Relaxed structures: amorphous Zr0.9Sn0.1O2 on GaN

The learned potential PET-MAD made the insulator by melting and quenching. DFT then relaxed each cell, the stacks only partly.

A periodic stack with two interfaces, and hydrogen caps where the channel is cut (Ga120H18N120O81Sn4Zr32), relaxed in r2SCAN:
375
Lattice="9.5674 5.5237 0 -9.5674 5.5237 0 0 0 44.9977" pbc="T T T"
Ga -0.02 5.514 0.002
Ga 6.343 5.507 0.041
Ga -0.025 11.028 0.029
Ga -4.812 8.266 0.063
Ga 3.173 5.516 0.155
N 3.154 1.82 0.632
N -4.809 4.587 0.591
N -1.621 4.594 0.596
N 1.556 4.573 0.636
N 7.936 4.592 0.637
N -0.014 7.364 0.626
N 6.349 7.358 0.634
N 1.591 10.09 0.632
N -0.035 1.825 0.668
N 4.767 4.578 0.687
N -3.205 7.374 0.665
N 3.195 7.374 0.661
Ga -3.194 1.845 2.584
Ga -0.005 1.842 2.592
Ga 3.18 1.837 2.586
Ga -4.788 4.599 2.567
Ga -1.599 4.6 2.572
Ga 1.581 4.591 2.594
Ga 4.787 4.598 2.625
Ga 7.969 4.601 2.591
Ga -3.188 7.368 2.599
Ga 0 7.368 2.584
Ga 3.194 7.377 2.604
Ga 1.597 10.121 2.585
N 0 0 3.237
N -4.784 2.762 3.237
N -1.595 2.762 3.237
N 1.595 2.762 3.237
N 4.784 2.762 3.237
N -6.378 5.524 3.237
N -3.189 5.524 3.237
N 0 5.524 3.237
N 3.189 5.524 3.237
N 6.378 5.524 3.237
N -1.595 8.286 3.237
N 1.595 8.286 3.237
Ga 0 0 5.194
Ga -4.784 2.762 5.194
Ga -1.595 2.762 5.194
Ga 1.595 2.762 5.194
Ga 4.784 2.762 5.194
Ga -6.378 5.524 5.194
Ga -3.189 5.524 5.194
Ga 0 5.524 5.194
Ga 3.189 5.524 5.194
Ga 6.378 5.524 5.194
Ga -1.595 8.286 5.194
Ga 1.595 8.286 5.194
N -3.189 1.841 5.835
N 0 1.841 5.835
N 3.189 1.841 5.835
N -7.973 4.603 5.835
N -4.784 4.603 5.835
N -1.595 4.603 5.835
N 1.595 4.603 5.835
N 4.784 4.603 5.835
N 7.973 4.603 5.835
N -3.189 7.365 5.835
N 0 7.365 5.835
N 3.189 7.365 5.835
Ga -3.189 1.841 7.792
Ga 0 1.841 7.792
Ga 3.189 1.841 7.792
Ga -7.973 4.603 7.792
Ga -4.784 4.603 7.792
Ga -1.595 4.603 7.792
Ga 1.595 4.603 7.792
Ga 4.784 4.603 7.792
Ga 7.973 4.603 7.792
Ga -3.189 7.365 7.792
Ga 0 7.365 7.792
Ga 3.189 7.365 7.792
N 0 0 8.432
N -4.784 2.762 8.432
N -1.595 2.762 8.432
N 1.595 2.762 8.432
N 4.784 2.762 8.432
N -6.378 5.524 8.432
N -3.189 5.524 8.432
N 0 5.524 8.432
N 3.189 5.524 8.432
N 6.378 5.524 8.432
N -1.595 8.286 8.432
N 1.595 8.286 8.432
Ga 0 0 10.389
Ga -4.784 2.762 10.389
Ga -1.595 2.762 10.389
Ga 1.595 2.762 10.389
Ga 4.784 2.762 10.389
Ga -6.378 5.524 10.389
Ga -3.189 5.524 10.389
Ga 0 5.524 10.389
Ga 3.189 5.524 10.389
Ga 6.378 5.524 10.389
Ga -1.595 8.286 10.389
Ga 1.595 8.286 10.389
N -3.189 1.841 11.029
N 0 1.841 11.029
N 3.189 1.841 11.029
N -7.973 4.603 11.029
N -4.784 4.603 11.029
N -1.595 4.603 11.029
N 1.595 4.603 11.029
N 4.784 4.603 11.029
N 7.973 4.603 11.029
N -3.189 7.365 11.029
N 0 7.365 11.029
N 3.189 7.365 11.029
H -3.189 1.841 12.049
H 0 1.841 12.049
H 3.189 1.841 12.049
H -7.973 4.603 12.049
H -1.595 4.603 12.049
H 4.784 4.603 12.049
H -3.189 7.365 12.049
H 0 7.365 12.049
H 3.189 7.365 12.049
H -3.189 1.841 16.009
H 0 1.841 16.009
H 3.189 1.841 16.009
H -7.973 4.603 16.009
H -1.595 4.603 16.009
H 4.784 4.603 16.009
H -3.189 7.365 16.009
H 0 7.365 16.009
H 3.189 7.365 16.009
N -3.189 1.841 17.029
N 0 1.841 17.029
N 3.189 1.841 17.029
N -7.973 4.603 17.029
N -4.784 4.603 17.029
N -1.595 4.603 17.029
N 1.595 4.603 17.029
N 4.784 4.603 17.029
N 7.973 4.603 17.029
N -3.189 7.365 17.029
N 0 7.365 17.029
N 3.189 7.365 17.029
Ga 0 0 17.669
Ga -4.784 2.762 17.669
Ga -1.595 2.762 17.669
Ga 1.595 2.762 17.669
Ga 4.784 2.762 17.669
Ga -6.378 5.524 17.669
Ga -3.189 5.524 17.669
Ga 0 5.524 17.669
Ga 3.189 5.524 17.669
Ga 6.378 5.524 17.669
Ga -1.595 8.286 17.669
Ga 1.595 8.286 17.669
N 0 0 19.626
N -4.784 2.762 19.626
N -1.595 2.762 19.626
N 1.595 2.762 19.626
N 4.784 2.762 19.626
N -6.378 5.524 19.626
N -3.189 5.524 19.626
N 0 5.524 19.626
N 3.189 5.524 19.626
N 6.378 5.524 19.626
N -1.595 8.286 19.626
N 1.595 8.286 19.626
Ga -3.189 1.841 20.266
Ga 0 1.841 20.266
Ga 3.189 1.841 20.266
Ga -7.973 4.603 20.266
Ga -4.784 4.603 20.266
Ga -1.595 4.603 20.266
Ga 1.595 4.603 20.266
Ga 4.784 4.603 20.266
Ga 7.973 4.603 20.266
Ga -3.189 7.365 20.266
Ga 0 7.365 20.266
Ga 3.189 7.365 20.266
N -3.189 1.841 22.223
N 0 1.841 22.223
N 3.189 1.841 22.223
N -7.973 4.603 22.223
N -4.784 4.603 22.223
N -1.595 4.603 22.223
N 1.595 4.603 22.223
N 4.784 4.603 22.223
N 7.973 4.603 22.223
N -3.189 7.365 22.223
N 0 7.365 22.223
N 3.189 7.365 22.223
Ga 0 0 22.863
Ga -4.784 2.762 22.863
Ga -1.595 2.762 22.863
Ga 1.595 2.762 22.863
Ga 4.784 2.762 22.863
Ga -6.378 5.524 22.863
Ga -3.189 5.524 22.863
Ga 0 5.524 22.863
Ga 3.189 5.524 22.863
Ga 6.378 5.524 22.863
Ga -1.595 8.286 22.863
Ga 1.595 8.286 22.863
N 0 0 24.82
N -4.784 2.762 24.82
N -1.595 2.762 24.82
N 1.595 2.762 24.82
N 4.784 2.762 24.82
N -6.378 5.524 24.82
N -3.189 5.524 24.82
N 0 5.524 24.82
N 3.189 5.524 24.82
N 6.378 5.524 24.82
N -1.595 8.286 24.82
N 1.595 8.286 24.82
Ga -4.785 4.615 25.449
Ga -3.179 1.836 25.459
Ga 0.007 1.837 25.48
Ga 3.191 1.846 25.462
Ga -1.591 4.608 25.455
Ga 1.604 4.611 25.48
Ga 4.786 4.611 25.477
Ga -3.181 7.37 25.466
Ga -0.001 7.374 25.487
Ga 3.186 7.36 25.477
Ga -1.59 10.125 25.491
Ga 1.588 10.126 25.472
N -3.147 1.849 27.409
N 0.036 1.849 27.446
N 3.217 1.868 27.404
N -7.978 4.607 27.409
N -4.775 4.646 27.391
N -1.574 4.626 27.396
N 1.638 4.642 27.431
N 4.812 4.624 27.429
N -3.154 7.377 27.419
N 0.016 7.396 27.449
N 3.218 7.369 27.448
N -1.574 10.126 27.442
Ga -4.742 2.801 27.952
Ga -1.558 2.782 28.016
Ga -3.169 5.541 28.015
Ga 0.024 5.545 28.046
Ga -6.384 5.553 28.038
Ga -4.753 8.298 28.013
Ga 0.013 0.009 28.11
Ga 1.644 2.786 28.065
Ga 3.236 5.527 28.124
Ga 6.407 5.538 28.098
Ga -1.584 8.297 28.122
Ga 1.625 8.308 28.077
O -4.597 2.874 29.793
O -6.669 5.553 29.819
O -1.508 3.016 29.877
O 1.633 3.013 29.878
O -3.204 5.532 29.898
O 6.563 5.47 29.92
O 0.033 5.59 29.887
O -4.623 8.292 29.857
O 3.532 5.577 30.012
O -1.616 8.214 30.019
O 1.708 8.264 29.958
O -0.042 10.938 29.974
Sn -3.13 3.747 30.949
Zr 0.195 3.569 31.056
Zr -7.848 4.734 31.103
Zr 7.882 4.694 31.175
Zr 0.089 7.208 31.21
Zr 3.713 7.391 31.169
Zr 4.291 4.033 31.349
Zr -3.449 7.154 31.281
O -6.209 3.717 31.91
O 0.008 9.214 31.925
O 6.224 3.706 31.999
O -4.057 2.431 32.199
O 1.931 7.132 32.219
O -1.633 3.652 32.324
O 0.367 5.178 32.294
O -1.668 6.878 32.288
O -5.235 7.577 32.257
O -3.704 5.257 32.416
O 0.647 2.135 32.573
O 2.601 3.87 32.584
O 4.167 5.876 32.673
O -7.198 5.698 32.848
O 7.606 6.081 32.859
Zr -5.389 4.791 33.445
Zr 2.027 5.618 33.478
Zr 2.669 2.046 33.587
Zr -1.4 5.268 33.589
Zr 5.892 6.688 33.723
Zr -0.548 1.711 34.127
O 0.236 6.393 34.33
O -0.456 3.663 34.745
O -5.224 3.293 34.764
O -5.551 6.415 34.774
O -2.498 2.175 34.969
O 1.317 1.408 35.139
O 5.666 5.119 35.18
O 8.849 5.275 35.188
O -2.545 5.347 35.276
O 2.484 6.107 35.406
O 3.255 3.407 35.522
O -1.301 7.987 35.623
Sn -2.256 9.73 35.72
Zr 0.764 7.17 36.104
O 1.524 9.024 36.052
Zr -1.746 3.568 36.422
Zr -8.701 5.461 36.564
Zr -5.757 3.567 36.706
Zr -6.053 7.267 36.716
Zr 3.613 5.082 36.83
O -0.467 5.469 36.82
Zr -2.452 6.703 36.868
O -0.736 1.757 36.995
O -6.716 5.347 36.983
O -3.629 3.811 37.205
O 3.52 7.21 37.392
O -2.834 8.858 37.416
O -4.344 6.486 37.473
O 1.784 1.931 38.115
O 4.107 3.332 38.099
O 2.074 5.028 38.144
O 5.273 5.643 38.144
O 0.365 7.507 38.196
O 0.022 10.506 38.323
O -1.441 3.691 38.6
O -2.058 6.018 38.674
O -5.443 3.658 38.788
Zr -0.005 5.399 38.828
Sn -0.199 2.051 38.896
Zr 5.965 4.033 39.208
Zr -3.618 4.6 39.257
Zr 4.428 7.216 39.298
Zr 2.676 3.238 39.618
Zr 0.056 8.991 39.6
O 0.68 3.667 39.895
O -1.831 9.122 40.067
O -3.483 2.717 40.2
O -0.594 1.234 40.634
O 4.8 3.11 40.631
O 5.447 5.737 40.705
O -3.208 6.377 40.73
O 0.044 6.625 40.675
O 2.978 7.461 40.749
O -6.827 7.096 40.84
O -5.096 4.803 40.902
O 1.379 9.88 40.907
O 2.811 4.788 40.985
Zr -4.955 6.652 41.762
Zr 3.053 9.253 41.863
Zr 0.962 0.986 41.97
Zr 1.692 6.23 42
Zr -1.674 6.594 42.093
Zr 6.401 7.33 42.063
Sn 4.547 4.549 42.161
O 4.819 8.235 43.011
O -6.435 5.481 43.077
O -0.017 5.672 43.12
O 1.855 7.988 43.132
O -1.635 8.166 43.135
O 1.364 2.494 43.152
O -1.793 2.566 43.15
O 4.65 2.799 43.192
O 6.06 5.558 43.179
O -3.28 5.823 43.171
O 0.066 10.908 43.24
O 3.163 5.492 43.312
Ga 1.545 2.725 44.941
Ga 4.775 8.266 44.93
Ga -1.602 2.733 44.975
Ga -6.416 5.516 44.975
Ga -3.225 5.54 44.99
Ga -1.618 8.293 44.977
Ga 1.587 8.253 44.988

A periodic stack with two interfaces, and hydrogen caps where the channel is cut (Ga120H18N120O81Sn4Zr32), relaxed in r2SCAN:
375
Lattice="9.5674 5.5237 0 -9.5674 5.5237 0 0 0 46.767" pbc="T T T"
Ga 1.618 2.75 0.013
Ga -1.563 2.773 0.011
Ga -3.172 5.482 0.042
Ga -0.015 5.53 0.012
Ga -4.75 8.243 0.023
Ga -9.519 5.526 0.073
Ga -1.577 8.263 0.081
N -3.159 1.826 0.621
N 0.023 1.844 0.648
N -4.791 4.566 0.623
N 1.61 4.605 0.595
N 4.826 4.57 0.635
N -6.369 7.341 0.643
N 3.215 7.329 0.629
N -1.567 10.13 0.638
N -1.582 4.597 0.69
N -3.169 7.328 0.662
N 0.028 7.358 0.655
N 1.614 10.109 0.665
Ga -3.186 1.84 2.58
Ga 0.002 1.846 2.601
Ga -4.788 4.596 2.584
Ga -1.593 4.604 2.612
Ga 1.598 4.607 2.572
Ga 4.79 4.6 2.584
Ga 7.973 4.608 2.597
Ga -6.379 7.36 2.592
Ga -3.189 7.359 2.607
Ga 0.009 7.364 2.598
Ga 3.193 7.36 2.579
Ga 1.6 10.122 2.602
N 0 0 3.237
N -4.784 2.762 3.237
N -1.595 2.762 3.237
N 1.595 2.762 3.237
N 4.784 2.762 3.237
N -6.378 5.524 3.237
N -3.189 5.524 3.237
N 0 5.524 3.237
N 3.189 5.524 3.237
N 6.378 5.524 3.237
N -1.595 8.286 3.237
N 1.595 8.286 3.237
Ga 0 0 5.194
Ga -4.784 2.762 5.194
Ga -1.595 2.762 5.194
Ga 1.595 2.762 5.194
Ga 4.784 2.762 5.194
Ga -6.378 5.524 5.194
Ga -3.189 5.524 5.194
Ga 0 5.524 5.194
Ga 3.189 5.524 5.194
Ga 6.378 5.524 5.194
Ga -1.595 8.286 5.194
Ga 1.595 8.286 5.194
N -3.189 1.841 5.835
N 0 1.841 5.835
N 3.189 1.841 5.835
N -7.973 4.603 5.835
N -4.784 4.603 5.835
N -1.595 4.603 5.835
N 1.595 4.603 5.835
N 4.784 4.603 5.835
N 7.973 4.603 5.835
N -3.189 7.365 5.835
N 0 7.365 5.835
N 3.189 7.365 5.835
Ga -3.189 1.841 7.792
Ga 0 1.841 7.792
Ga 3.189 1.841 7.792
Ga -7.973 4.603 7.792
Ga -4.784 4.603 7.792
Ga -1.595 4.603 7.792
Ga 1.595 4.603 7.792
Ga 4.784 4.603 7.792
Ga 7.973 4.603 7.792
Ga -3.189 7.365 7.792
Ga 0 7.365 7.792
Ga 3.189 7.365 7.792
N 0 0 8.432
N -4.784 2.762 8.432
N -1.595 2.762 8.432
N 1.595 2.762 8.432
N 4.784 2.762 8.432
N -6.378 5.524 8.432
N -3.189 5.524 8.432
N 0 5.524 8.432
N 3.189 5.524 8.432
N 6.378 5.524 8.432
N -1.595 8.286 8.432
N 1.595 8.286 8.432
Ga 0 0 10.389
Ga -4.784 2.762 10.389
Ga -1.595 2.762 10.389
Ga 1.595 2.762 10.389
Ga 4.784 2.762 10.389
Ga -6.378 5.524 10.389
Ga -3.189 5.524 10.389
Ga 0 5.524 10.389
Ga 3.189 5.524 10.389
Ga 6.378 5.524 10.389
Ga -1.595 8.286 10.389
Ga 1.595 8.286 10.389
N -3.189 1.841 11.029
N 0 1.841 11.029
N 3.189 1.841 11.029
N -7.973 4.603 11.029
N -4.784 4.603 11.029
N -1.595 4.603 11.029
N 1.595 4.603 11.029
N 4.784 4.603 11.029
N 7.973 4.603 11.029
N -3.189 7.365 11.029
N 0 7.365 11.029
N 3.189 7.365 11.029
H -3.189 1.841 12.049
H 0 1.841 12.049
H 3.189 1.841 12.049
H -7.973 4.603 12.049
H -1.595 4.603 12.049
H 4.784 4.603 12.049
H -3.189 7.365 12.049
H 0 7.365 12.049
H 3.189 7.365 12.049
H -3.189 1.841 16.009
H 0 1.841 16.009
H 3.189 1.841 16.009
H -7.973 4.603 16.009
H -1.595 4.603 16.009
H 4.784 4.603 16.009
H -3.189 7.365 16.009
H 0 7.365 16.009
H 3.189 7.365 16.009
N -3.189 1.841 17.029
N 0 1.841 17.029
N 3.189 1.841 17.029
N -7.973 4.603 17.029
N -4.784 4.603 17.029
N -1.595 4.603 17.029
N 1.595 4.603 17.029
N 4.784 4.603 17.029
N 7.973 4.603 17.029
N -3.189 7.365 17.029
N 0 7.365 17.029
N 3.189 7.365 17.029
Ga 0 0 17.669
Ga -4.784 2.762 17.669
Ga -1.595 2.762 17.669
Ga 1.595 2.762 17.669
Ga 4.784 2.762 17.669
Ga -6.378 5.524 17.669
Ga -3.189 5.524 17.669
Ga 0 5.524 17.669
Ga 3.189 5.524 17.669
Ga 6.378 5.524 17.669
Ga -1.595 8.286 17.669
Ga 1.595 8.286 17.669
N 0 0 19.626
N -4.784 2.762 19.626
N -1.595 2.762 19.626
N 1.595 2.762 19.626
N 4.784 2.762 19.626
N -6.378 5.524 19.626
N -3.189 5.524 19.626
N 0 5.524 19.626
N 3.189 5.524 19.626
N 6.378 5.524 19.626
N -1.595 8.286 19.626
N 1.595 8.286 19.626
Ga -3.189 1.841 20.266
Ga 0 1.841 20.266
Ga 3.189 1.841 20.266
Ga -7.973 4.603 20.266
Ga -4.784 4.603 20.266
Ga -1.595 4.603 20.266
Ga 1.595 4.603 20.266
Ga 4.784 4.603 20.266
Ga 7.973 4.603 20.266
Ga -3.189 7.365 20.266
Ga 0 7.365 20.266
Ga 3.189 7.365 20.266
N -3.189 1.841 22.223
N 0 1.841 22.223
N 3.189 1.841 22.223
N -7.973 4.603 22.223
N -4.784 4.603 22.223
N -1.595 4.603 22.223
N 1.595 4.603 22.223
N 4.784 4.603 22.223
N 7.973 4.603 22.223
N -3.189 7.365 22.223
N 0 7.365 22.223
N 3.189 7.365 22.223
Ga 0 0 22.863
Ga -4.784 2.762 22.863
Ga -1.595 2.762 22.863
Ga 1.595 2.762 22.863
Ga 4.784 2.762 22.863
Ga -6.378 5.524 22.863
Ga -3.189 5.524 22.863
Ga 0 5.524 22.863
Ga 3.189 5.524 22.863
Ga 6.378 5.524 22.863
Ga -1.595 8.286 22.863
Ga 1.595 8.286 22.863
N 0 0 24.82
N -4.784 2.762 24.82
N -1.595 2.762 24.82
N 1.595 2.762 24.82
N 4.784 2.762 24.82
N -6.378 5.524 24.82
N -3.189 5.524 24.82
N 0 5.524 24.82
N 3.189 5.524 24.82
N 6.378 5.524 24.82
N -1.595 8.286 24.82
N 1.595 8.286 24.82
Ga -3.188 1.844 25.426
Ga -4.782 4.619 25.446
Ga 0.009 1.846 25.455
Ga 3.191 1.851 25.49
Ga -1.608 4.606 25.471
Ga 1.594 4.603 25.503
Ga 4.778 4.596 25.473
Ga 7.971 4.609 25.456
Ga -3.202 7.371 25.469
Ga -0.007 7.37 25.483
Ga 3.182 7.366 25.479
Ga 1.597 10.113 25.471
N -3.211 1.864 27.344
N 0.021 1.856 27.385
N -1.659 4.605 27.425
N 4.758 4.603 27.42
N -4.797 4.668 27.378
N 7.96 4.658 27.399
N -3.243 7.405 27.393
N -0.053 7.378 27.439
N 3.18 7.389 27.438
N 1.594 10.082 27.43
N 3.179 1.864 27.451
N 1.578 4.624 27.493
Ga -4.771 2.83 27.935
Ga -1.617 2.74 28
Ga -9.545 5.531 27.986
Ga -6.402 5.535 28.021
Ga 6.335 5.554 27.98
Ga -1.657 8.334 28.042
Ga 1.587 2.755 28.124
Ga -0.072 5.53 28.051
Ga -3.222 5.595 28.077
Ga 3.196 5.555 28.098
Ga 1.559 8.246 28.145
Ga 4.763 2.79 28.155
O -1.448 2.478 29.804
O -4.626 3.074 29.769
O -9.447 5.51 29.842
O 6.251 5.883 29.816
O -2.08 8.521 29.784
O -0.341 5.373 29.884
O -6.452 5.495 29.886
O 3.453 5.618 29.942
O -3.502 5.895 29.908
O 1.438 7.837 29.949
O 1.616 2.654 30.005
O 4.635 2.922 30.038
Zr 7.995 5.994 30.895
Zr -4.886 4.796 31.04
Zr 4.767 6.916 30.972
Zr -0.2 3.562 31.05
Zr 0.578 6.683 31.25
Zr -3.205 7.687 31.18
Zr -7.966 6.234 31.274
Zr 3.309 3.9 31.393
O 1.389 4.817 31.724
O -0.167 1.609 31.895
O -1.224 7.425 32.057
O 7.535 4.492 32.248
O 6.513 6.9 32.191
O 4.116 8.546 32.17
O -1.613 3.994 32.32
O 2.609 2.243 32.389
O -6.412 5.381 32.371
O 4.191 5.535 32.395
O -4.082 6.142 32.39
O 0.781 10.035 32.443
O 5.056 3.182 32.657
O 1.266 7.461 33.071
Zr 2.504 9.189 33.335
Zr 5.912 5.094 33.479
Zr -0.711 8.824 33.489
Zr -2.174 2.764 33.793
Zr -5.586 6.905 33.784
O -0.526 2.063 34.548
O -0.801 6.901 34.746
O 6.094 6.858 34.66
O -2.36 9.389 34.651
O -6.344 5.107 34.801
O 1.694 4.968 34.907
O 0.842 9.162 34.94
O -2.84 4.207 34.958
O 3.097 7.942 35.029
O -4.03 7.165 35.141
Zr 1.246 6.772 35.199
O 2.6 2.316 35.264
O 4.703 4.858 35.292
Zr -2.344 6 35.654
Zr 4.619 6.91 36.043
Zr 0.69 1.925 36.071
Sn -7.401 4.314 36.302
Sn -3.505 8.979 36.348
Zr 2.891 4.059 36.406
O -8.49 5.752 36.978
O 2.898 6.123 36.987
O 0.662 7.431 37.191
O -2.41 7.528 37.156
O -1.037 2.168 37.263
O 7.108 4.845 37.31
O -1.433 5.267 37.349
O 4.412 3.347 37.414
O 1.145 3.51 37.371
O 5.532 7.192 37.707
O 3.208 8.922 37.683
Zr 7.329 6.491 38.263
Zr -0.949 7.273 38.514
Sn 2.235 7.416 38.525
Zr -0.65 3.795 38.551
O -2.081 2.726 39.643
O -0.274 5.688 39.562
O 0.796 8.439 39.599
O 8.613 5.893 39.854
O 2.591 6.061 39.862
O -1.78 8.502 39.878
O 0.414 3.31 40.278
Zr -0.476 9.591 40.749
Zr 1.201 5.07 40.868
Zr -1.312 1.902 41.356
O 8.132 5.459 42.209
O 0.082 5.813 42.386
O -3.179 1.856 42.544
O -1.545 3.842 42.476
O 1.894 4.138 42.605
O -7.929 4.716 42.56
O -0.663 8.637 42.62
O 4.835 4.538 42.655
O -2.934 6.802 42.695
O 3.391 7.311 42.658
O 0.231 1.964 42.76
O -6.263 7.213 42.845
O -4.796 4.448 42.933
Zr 4.888 6.322 43.482
Zr -1.148 6.925 43.485
Zr 2.924 8.996 43.535
Zr -4.576 6.338 43.635
Zr -3.092 3.538 43.723
Zr 3.487 3.611 43.694
Zr 0.119 3.923 43.656
Sn -7.957 6.386 43.678
Zr -1.397 10.156 43.97
O 1.625 2.738 44.894
O 3.541 5.296 44.916
O -6.459 5.459 44.883
O -0.207 5.542 44.94
O 6.547 5.488 44.873
O -9.462 5.569 44.946
O 4.896 8.077 44.877
O -1.488 3.013 44.956
O -3.255 5.339 44.967
O -4.811 7.989 44.962
O -1.571 8.331 45.008
O 1.759 8.32 44.954
Ga 3.234 5.501 46.732
Ga 6.399 5.51 46.74
Ga 4.799 8.24 46.749
Ga 1.618 8.267 46.747
Ga -6.381 5.496 46.758
